Relaxed crystal structures

Cu6Zn3Sn3Se4S8 (Cm), relaxed in r2SCAN:
{"group": "Cm", "cell": {"a": 7.796, "b": 7.742, "c": 17.023, "beta": 103.28}, "sites": [["Cu", "4b", 0, 0.2343, 0], ["Cu", "4b", 0.1629, 0.2498, 0.3289], ["Cu", "4b", 0.3354, 0.2359, 0.6698], ["Zn", "2a", 0.1781, 0, 0.842], ["Zn", "2a", 0.5068, 0, 0.5136], ["Zn", "2a", 0.8406, 0, 0.1721], ["Sn", "2a", 0.0018, 0, 0.5083], ["Sn", "2a", 0.3322, 0, 0.1702], ["Sn", "2a", 0.6662, 0, 0.8401], ["Se", "2a", 0.219, 0, 0.4167], ["Se", "2a", 0.5492, 0, 0.0788], ["Se", "2a", 0.6943, 0, 0.4159], ["Se", "2a", 0.8849, 0, 0.7496], ["S", "2a", 0.0333, 0, 0.084], ["S", "2a", 0.3685, 0, 0.7529], ["S", "4b", 0.0493, 0.2548, 0.5974], ["S", "4b", 0.2141, 0.2436, 0.9276], ["S", "4b", 0.3774, 0.2566, 0.2578]]}
